Relaxed crystal structures

LiZn4AlSe6 (P3), relaxed in r2SCAN+rVV10:
{"group": "P3", "cell": {"a": 6.922, "c": 6.537}, "sites": [["Li", "1a", 0, 0, 0], ["Al", "1b", "1/3", "2/3", 0.9927], ["Zn", "1c", "2/3", "1/3", 0.0032], ["Zn", "3d", 0.3304, 0.0013, 0.5004], ["Se", "1a", 0, 0, 0.3802], ["Se", "1b", "1/3", "2/3", 0.3644], ["Se", "1c", "2/3", "1/3", 0.3771], ["Se", "3d", 0.3409, 0.9951, 0.8755]]}

Zn3TeS2 (P31), relaxed in r2SCAN+rVV10:
{"group": "P3_1", "cell": {"a": 6.863, "c": 9.705}, "sites": [["Zn", "3a", 0.2534, 0.1438, 0.986], ["Zn", "3a", 0.5282, 0.7796, 0.0057], ["Zn", "3a", 0.8897, 0.4215, 0.005], ["Te", "3a", 0.2244, 0.1111, 0.2504], ["S", "3a", 0.5464, 0.7717, 0.2487], ["S", "3a", 0.8871, 0.4456, 0.2487]]}

MgZn2Te3 (P31), relaxed in r2SCAN+rVV10:
{"group": "P3_1", "cell": {"a": 7.606, "c": 10.736}, "sites": [["Mg", "3a", 0.224, 0.1133, 0], ["Zn", "3a", 0.5496, 0.7759, 0.0011], ["Zn", "3a", 0.8874, 0.4457, 0.0015], ["Te", "3a", 0.2328, 0.1077, 0.2566], ["Te", "3a", 0.5434, 0.7631, 0.248], ["Te", "3a", 0.8883, 0.4553, 0.2487]]}

Zn3SeS2 (P31), relaxed in r2SCAN+rVV10:
{"group": "P3_1", "cell": {"a": 6.691, "c": 9.457}, "sites": [["Zn", "3a", 0.2346, 0.1237, 0.9945], ["Zn", "3a", 0.5437, 0.778, 0.0023], ["Zn", "3a", 0.889, 0.4344, 0.0021], ["Se", "3a", 0.2236, 0.1111, 0.2504], ["S", "3a", 0.5525, 0.7755, 0.2494], ["S", "3a", 0.8883, 0.445, 0.2493]]}

Zn2BeTe3 (P31), relaxed in r2SCAN+rVV10:
{"group": "P3_1", "cell": {"a": 7.274, "c": 10.285}, "sites": [["Be", "3a", 0.2153, 0.1089, 0.0014], ["Zn", "3a", 0.5588, 0.78, 0.002], ["Zn", "3a", 0.8867, 0.4462, 1.0021], ["Te", "3a", 0.2056, 0.1091, 0.2431], ["Te", "3a", 0.571, 0.792, 0.2567], ["Te", "3a", 0.8887, 0.4251, 0.2571]]}

Zn2BeSe3 (P31), relaxed in r2SCAN+rVV10:
{"group": "P3_1", "cell": {"a": 6.71, "c": 9.48}, "sites": [["Be", "3a", 0.2139, 0.1087, 0.9993], ["Zn", "3a", 0.5595, 0.78, 0.0002], ["Zn", "3a", 0.8865, 0.4466, 0.001], ["Se", "3a", 0.2024, 0.1091, 0.2396], ["Se", "3a", 0.5742, 0.7948, 0.256], ["Se", "3a", 0.8888, 0.4212, 0.257]]}

Zn10Be3Te13 (R3), relaxed in r2SCAN+rVV10:
{"group": "R3", "cell": {"a": 15.256, "c": 10.356}, "sites": [["Be", "9b", 0.0754, 0.3089, 0], ["Zn", "3a", 0, 0, -0.0037], ["Zn", "9b", 0.3053, 0.2269, 0.0071], ["Zn", "9b", 0.1509, 0.6134, -0.003], ["Zn", "9b", 0.5327, 0.1505, -0.0013], ["Te", "3a", 0, 0, 0.2489], ["Te", "9b", 0.695, 0.7625, 0.2396], ["Te", "9b", 0.623, 0.4717, 0.2526], ["Te", "9b", 0.9135, 0.6873, 0.2609], ["Te", "9b", 0.1531, 0.618, 0.2502]]}

Zn4Be3Se7 (R3), relaxed in r2SCAN+rVV10:
{"group": "R3", "cell": {"a": 10.155, "c": 9.412}, "sites": [["Be", "9b", 0.1425, 0.431, 0], ["Zn", "3a", 0, 0, 0.0134], ["Zn", "9b", 0.8577, 0.5734, 0.9943], ["Se", "3a", 0, 0, 0.2727], ["Se", "9b", 0.5854, 0.7176, 0.2386], ["Se", "9b", 0.8492, 0.5816, 0.2521]]}

Zn2BeSe3 (Cc), relaxed in r2SCAN+rVV10:
{"group": "Cc", "cell": {"a": 6.696, "b": 11.648, "c": 6.684, "beta": 109.09}, "sites": [["Be", "4a", 0, 0.0794, 0], ["Zn", "4a", 0.0004, 0.4154, -0.0021], ["Zn", "4a", -0.0021, 0.7545, -0.0021], ["Se", "4a", 0.3535, 0.0843, 0.1129], ["Se", "4a", 0.3867, 0.4274, 0.1408], ["Se", "4a", 0.3809, 0.7374, 0.1137]]}
